Relaxed structures from a DFT study of Ru on Si's site in SiC (P63mc); 4H polytype, hexagonal (h) Si site, neutral

They can include metastable forms, forms that only their symmetry keeps from distorting, and reference structures, such as a clean host or a free molecule. Many lattices were held, and may come from another functional.

A supercell with the defect (36 C, 1 Ru and 35 Si atoms), relaxed in r2SCAN:
72
Lattice="9.228 0 0 4.614 7.9917 0 0 0 10.0714" pbc="T T T"
Si 3.075 0 0.003
Si 6.153 0 0.003
Si 4.614 2.664 0
Si 3.077 5.327 0
Si 6.151 5.327 0
Si 9.228 5.327 0.003
C 1.619 2.709 1.851
C 4.614 2.666 1.886
C 7.609 2.711 1.851
C 3.078 5.326 1.886
C 6.15 5.327 1.886
C 9.228 5.33 1.891
C 4.613 7.898 1.851
C 7.692 7.99 1.891
C 10.764 7.99 1.891
Si 3.093 1.772 2.525
Si 6.136 1.772 2.524
Ru 9.228 1.776 2.518
Si 4.614 4.44 2.521
Si 7.684 4.456 2.525
Si 10.771 4.455 2.524
Si 6.163 7.092 2.524
Si 9.228 7.103 2.521
Si 12.293 7.09 2.525
C 3.078 1.776 4.415
C 6.151 1.776 4.414
C 4.614 4.439 4.413
C 7.688 4.441 4.415
C 10.767 4.44 4.414
C 6.152 7.102 4.414
C 9.228 7.103 4.414
C 12.303 7.101 4.415
C 9.228 1.776 4.532
Si 3.076 0 5.038
Si 6.152 0 5.038
Si 4.614 2.663 5.036
Si 3.076 5.327 5.036
Si 6.152 5.328 5.036
Si 9.228 5.327 5.038
Si 1.546 2.668 5.052
Si 7.682 2.668 5.052
Si 4.614 7.982 5.052
C 3.077 -0.001 6.924
C 1.545 2.668 6.938
C 4.614 2.663 6.921
C 7.682 2.668 6.938
C 3.075 5.328 6.921
C 6.152 5.328 6.921
C 9.228 5.328 6.924
C 4.614 7.983 6.938
C 10.765 7.991 6.924
Si 1.54 0.886 7.553
Si 4.614 0.888 7.555
Si 7.688 0.887 7.553
Si 3.082 3.555 7.553
Si 6.146 3.555 7.553
Si 9.228 3.554 7.553
Si 4.614 6.208 7.553
Si 7.689 6.215 7.555
Si 10.766 6.215 7.555
C 1.54 0.886 9.445
C 4.614 0.888 9.45
C 7.688 0.887 9.445
C 3.086 3.557 9.438
C 6.142 3.558 9.438
C 9.228 3.554 9.445
C 4.614 6.204 9.438
C 7.69 6.215 9.45
C 10.766 6.215 9.45
Si 1.547 2.668 10.047
Si 7.681 2.669 10.047
Si 4.613 7.981 10.047

A supercell with the defect (128 C, 1 Ru and 127 Si atoms), relaxed in r2SCAN:
256
Lattice="12.304 0 0 6.152 10.6556 0 0 0 20.1428" pbc="T T T"
Si 3.074 0 0.001
Si 6.151 -0.001 0
Si 9.227 -0.001 0.001
Si 12.303 5.326 0.001
Si 10.765 7.991 0
Si 13.841 7.991 0
C 1.623 2.713 1.851
C 4.627 2.667 1.884
C 7.677 2.667 1.884
C 10.682 2.712 1.851
C 3.085 5.338 1.884
C 6.152 5.328 1.885
C 9.22 5.338 1.885
C 12.303 5.33 1.89
C 4.61 7.979 1.885
C 7.694 7.98 1.885
C 10.765 7.991 1.888
C 13.841 7.991 1.888
C 6.152 10.559 1.851
C 9.23 10.653 1.89
C 12.303 10.654 1.889
C 15.376 10.653 1.889
Si 3.1 1.772 2.525
Si 6.153 1.775 2.52
Si 9.207 1.772 2.524
Ru 12.307 1.778 2.518
Si 4.617 4.442 2.519
Si 7.689 4.443 2.518
Si 10.754 4.462 2.522
Si 13.852 4.463 2.524
Si 6.154 7.102 2.518
Si 9.227 7.104 2.518
Si 12.304 7.107 2.52
Si 15.38 7.105 2.52
Si 7.702 9.747 2.521
Si 10.768 9.766 2.52
Si 13.84 9.766 2.52
Si 16.905 9.751 2.523
C 3.082 1.779 4.416
C 6.154 1.777 4.414
C 9.226 1.778 4.415
C 4.616 4.442 4.413
C 7.691 4.442 4.413
C 10.764 4.444 4.415
C 13.847 4.444 4.416
C 6.154 7.105 4.413
C 9.229 7.105 4.413
C 12.306 7.105 4.413
C 15.382 7.106 4.413
C 7.692 9.765 4.414
C 10.768 9.769 4.413
C 13.844 9.769 4.414
C 16.919 9.766 4.415
C 12.307 1.778 4.531
Si 3.076 0 5.038
Si 6.153 0.001 5.038
Si 9.229 0.001 5.039
Si 4.617 2.666 5.039
Si 7.689 2.666 5.038
Si 3.079 5.33 5.039
Si 6.153 5.329 5.037
Si 9.227 5.329 5.039
Si 12.304 5.328 5.038
Si 4.615 7.991 5.038
Si 7.691 7.99 5.039
Si 10.766 7.992 5.037
Si 13.843 7.992 5.037
Si 1.549 2.67 5.054
Si 10.757 2.67 5.053
Si 6.153 10.645 5.053
C 3.076 0 6.925
C 6.152 0 6.925
C 9.228 0 6.926
C 1.546 2.669 6.941
C 4.615 2.665 6.926
C 7.689 2.665 6.926
C 10.759 2.668 6.941
C 3.077 5.328 6.927
C 6.152 5.328 6.925
C 9.227 5.328 6.926
C 12.304 5.328 6.925
C 4.614 7.991 6.926
C 7.69 7.99 6.926
C 10.766 7.992 6.924
C 13.842 7.992 6.925
C 6.152 10.647 6.941
Si 1.538 0.887 7.559
Si 4.613 0.888 7.556
Si 7.689 0.888 7.556
Si 10.765 0.887 7.559
Si 3.08 3.554 7.563
Si 6.151 3.551 7.557
Si 9.223 3.554 7.563
Si 12.303 3.552 7.559
Si 4.613 6.215 7.557
Si 7.689 6.215 7.557
Si 10.765 6.215 7.556
Si 13.842 6.215 7.556
Si 6.151 8.874 7.563
Si 9.227 8.879 7.556
Si 12.303 8.879 7.555
Si 15.379 8.879 7.556
C 4.612 0.886 9.449
C 7.688 0.886 9.449
C 6.15 3.55 9.45
C 4.612 6.214 9.45
C 7.688 6.214 9.45
C 10.764 6.214 9.449
C 13.84 6.214 9.449
C 9.226 8.878 9.449
C 12.302 8.878 9.448
C 15.378 8.878 9.449
C 1.537 0.886 9.452
C 10.763 0.886 9.452
C 3.077 3.552 9.454
C 9.224 3.552 9.454
C 12.302 3.551 9.452
C 6.15 8.875 9.454
Si 6.151 -0.001 10.072
Si 1.538 2.663 10.073
Si 4.614 2.663 10.074
Si 7.688 2.663 10.074
Si 10.764 2.663 10.073
Si 3.076 5.328 10.074
Si 6.151 5.327 10.073
Si 9.226 5.328 10.074
Si 12.303 5.327 10.073
Si 4.613 7.99 10.074
Si 7.689 7.99 10.074
Si 10.765 7.991 10.072
Si 13.841 7.991 10.072
Si 6.151 10.654 10.073
Si 9.227 10.654 10.073
Si 15.379 10.654 10.073
C 0 0 11.96
C 3.076 -0.001 11.96
C 6.152 -0.001 11.959
C 9.227 0 11.96
C 1.538 2.664 11.96
C 4.614 2.663 11.96
C 7.689 2.663 11.96
C 10.766 2.664 11.96
C 3.076 5.328 11.96
C 6.152 5.328 11.959
C 9.228 5.328 11.96
C 12.304 5.328 11.96
C 4.613 7.991 11.96
C 7.69 7.991 11.96
C 10.766 7.992 11.959
C 13.841 7.992 11.959
Si 3.077 1.776 12.589
Si 6.153 1.776 12.59
Si 9.229 1.776 12.589
Si 12.305 1.777 12.589
Si 4.615 4.44 12.589
Si 7.691 4.44 12.589
Si 10.767 4.441 12.589
Si 13.843 4.441 12.589
Si 6.153 7.104 12.589
Si 9.229 7.105 12.589
Si 12.305 7.105 12.59
Si 15.38 7.105 12.59
Si 7.691 9.768 12.589
Si 10.767 9.768 12.589
Si 13.842 9.768 12.589
Si 16.918 9.768 12.589
C 3.078 1.777 14.482
C 6.154 1.776 14.482
C 9.23 1.777 14.482
C 12.306 1.778 14.482
C 4.616 4.442 14.482
C 7.692 4.441 14.482
C 10.768 4.442 14.482
C 13.844 4.442 14.482
C 6.154 7.106 14.482
C 9.231 7.106 14.482
C 12.306 7.106 14.483
C 15.381 7.106 14.482
C 7.692 9.769 14.482
C 10.768 9.769 14.483
C 13.843 9.769 14.483
C 16.92 9.769 14.482
Si 0.001 0.001 15.104
Si 3.078 0.001 15.105
Si 6.153 0.001 15.106
Si 9.228 0.001 15.105
Si 1.539 2.665 15.104
Si 4.616 2.664 15.104
Si 7.69 2.664 15.104
Si 10.767 2.665 15.104
Si 3.077 5.33 15.104
Si 6.153 5.329 15.105
Si 9.229 5.33 15.104
Si 12.305 5.329 15.105
Si 4.614 7.992 15.104
Si 7.692 7.992 15.104
Si 10.767 7.993 15.107
Si 13.843 7.993 15.106
C 0 -0.001 16.991
C 3.077 0 16.992
C 6.152 0 16.994
C 9.227 -0.001 16.992
C 1.539 2.665 16.991
C 4.616 2.663 16.989
C 7.689 2.663 16.99
C 10.765 2.665 16.991
C 3.076 5.33 16.989
C 6.152 5.328 16.992
C 9.228 5.33 16.99
C 12.304 5.329 16.992
C 4.613 7.991 16.99
C 7.692 7.991 16.99
C 10.766 7.992 16.995
C 13.842 7.992 16.994
Si 1.539 0.886 17.619
Si 4.613 0.887 17.624
Si 7.689 0.887 17.624
Si 10.763 0.886 17.619
Si 3.08 3.554 17.615
Si 6.151 3.552 17.621
Si 9.223 3.554 17.615
Si 12.303 3.553 17.619
Si 4.614 6.215 17.622
Si 7.689 6.215 17.622
Si 10.765 6.215 17.624
Si 13.841 6.215 17.624
Si 6.152 8.875 17.615
Si 9.227 8.879 17.624
Si 12.303 8.879 17.626
Si 15.379 8.879 17.624
C 1.537 0.886 19.512
C 4.612 0.887 19.519
C 7.688 0.886 19.519
C 10.762 0.885 19.511
C 3.085 3.557 19.503
C 6.15 3.551 19.515
C 9.216 3.557 19.504
C 12.302 3.551 19.512
C 4.613 6.214 19.515
C 7.688 6.214 19.515
C 10.764 6.214 19.519
C 13.84 6.214 19.519
C 6.15 8.866 19.504
C 9.226 8.878 19.519
C 12.302 8.878 19.519
C 15.378 8.878 19.519
Si 1.547 2.669 20.115
Si 4.616 2.664 20.139
Si 7.687 2.664 20.139
Si 10.756 2.668 20.117
Si 3.077 5.329 20.139
Si 6.151 5.327 20.14
Si 9.225 5.329 20.14
Si 4.613 7.988 20.139
Si 7.689 7.988 20.14
Si 6.151 10.645 20.117

A supercell with the defect (36 C, 1 Ru and 35 Si atoms), relaxed in HSE06 with r2SCAN's correction to the forces for the k-mesh:
72
Lattice="9.2062 0 0 4.6031 7.9728 0 0 0 10.0483" pbc="T T T"
Si 4.6 2.656 -0.001
Si 9.203 5.312 0.002
Si 12.272 5.312 -0.001
Si 7.668 7.971 0.002
Si 10.738 7.971 0.002
C 1.612 2.7 1.849
C 7.596 2.701 1.849
C 4.602 7.884 1.849
C 4.603 2.659 1.881
C 3.07 5.313 1.881
C 6.135 5.314 1.881
C 9.206 5.317 1.886
C 7.674 7.971 1.886
C 10.738 7.971 1.886
Si 3.089 1.77 2.519
Si 6.125 1.77 2.519
Ru 9.21 1.774 2.505
Si 4.605 4.431 2.515
Si 7.669 4.447 2.519
Si 10.748 4.447 2.519
Si 6.15 7.077 2.519
Si 9.209 7.088 2.515
Si 12.266 7.076 2.519
C 3.077 1.778 4.405
C 6.142 1.778 4.404
C 4.609 4.435 4.402
C 7.676 4.437 4.405
C 10.748 4.436 4.404
C 6.144 7.091 4.404
C 9.212 7.093 4.403
C 12.28 7.09 4.405
C 9.212 1.778 4.51
Si 3.072 0.003 5.026
Si 6.14 0.003 5.026
Si 1.545 2.665 5.039
Si 4.606 2.661 5.024
Si 7.667 2.666 5.039
Si 3.071 5.318 5.024
Si 6.14 5.319 5.024
Si 9.209 5.319 5.026
Si 4.606 7.967 5.039
C 3.07 -0.001 6.908
C 6.137 -0.001 6.908
C 1.542 2.662 6.921
C 4.604 2.657 6.905
C 7.665 2.661 6.921
C 3.068 5.315 6.905
C 6.138 5.316 6.905
C 9.207 5.316 6.908
C 4.603 7.964 6.921
Si 1.534 0.882 7.536
Si 4.601 0.884 7.538
Si 7.668 0.882 7.536
Si 3.073 3.544 7.535
Si 6.129 3.545 7.535
Si 9.204 3.543 7.535
Si 4.601 6.192 7.535
Si 7.669 6.198 7.538
Si 10.739 6.198 7.538
C 1.53 0.879 9.422
C 4.597 0.881 9.428
C 7.663 0.88 9.422
C 3.072 3.544 9.416
C 6.121 3.544 9.416
C 9.2 3.54 9.422
C 4.596 6.184 9.416
C 7.665 6.196 9.428
C 10.734 6.196 9.428
Si 1.54 2.66 10.022
Si 7.66 2.661 10.023
Si 6.133 5.313 10.047
Si 4.599 7.96 10.023

A supercell with the defect (36 C, 1 Ru and 35 Si atoms), relaxed in PBEsol with r2SCAN's correction to the forces for the k-mesh:
72
Lattice="9.2371 0 0 4.6185 7.9995 0 0 0 10.0796" pbc="T T T"
Si 4.615 2.664 0
Si 6.154 5.331 0
Si 9.233 5.33 0.002
Si 12.312 5.33 0
Si 7.693 7.998 0.002
Si 10.774 7.998 0.002
C 1.605 2.703 1.859
C 4.618 2.668 1.888
C 7.629 2.707 1.856
C 3.08 5.33 1.887
C 6.155 5.331 1.887
C 9.237 5.335 1.892
C 4.617 7.919 1.856
C 7.7 7.998 1.892
C 10.774 7.997 1.891
Si 3.096 1.774 2.528
Si 6.146 1.774 2.527
Ru 9.234 1.776 2.522
Si 4.62 4.446 2.523
Si 7.697 4.462 2.527
Si 10.781 4.459 2.528
Si 6.173 7.103 2.527
Si 9.239 7.112 2.523
Si 12.305 7.101 2.528
C 3.089 1.785 4.419
C 6.163 1.784 4.417
C 4.625 4.45 4.417
C 7.702 4.452 4.418
C 10.785 4.452 4.418
C 6.165 7.115 4.418
C 9.244 7.117 4.416
C 12.322 7.114 4.418
C 9.245 1.785 4.521
Si 3.082 0.004 5.041
Si 6.161 0.004 5.041
Si 4.622 2.67 5.04
Si 3.082 5.336 5.04
Si 6.161 5.337 5.04
Si 9.24 5.337 5.041
Si 1.552 2.675 5.052
Si 7.693 2.675 5.051
Si 4.621 7.994 5.051
C 1.548 2.67 6.941
C 4.62 2.665 6.927
C 7.692 2.67 6.941
C 3.079 5.333 6.927
C 6.16 5.334 6.926
C 9.238 5.334 6.929
C 4.62 7.992 6.941
C 7.7 7.999 6.929
C 10.776 7.999 6.929
Si 1.54 0.885 7.557
Si 4.617 0.887 7.561
Si 7.694 0.886 7.557
Si 3.083 3.556 7.559
Si 6.151 3.557 7.559
Si 9.236 3.555 7.557
Si 4.617 6.213 7.558
Si 7.695 6.219 7.561
Si 10.775 6.219 7.561
C 3.082 3.555 9.447
C 6.142 3.556 9.447
C 4.611 6.206 9.447
C 1.535 0.882 9.451
C 4.612 0.884 9.457
C 7.688 0.883 9.45
C 9.231 3.553 9.45
C 7.691 6.216 9.457
C 10.77 6.217 9.457
Si 1.542 2.667 10.056
Si 7.689 2.669 10.054
Si 4.614 7.99 10.053
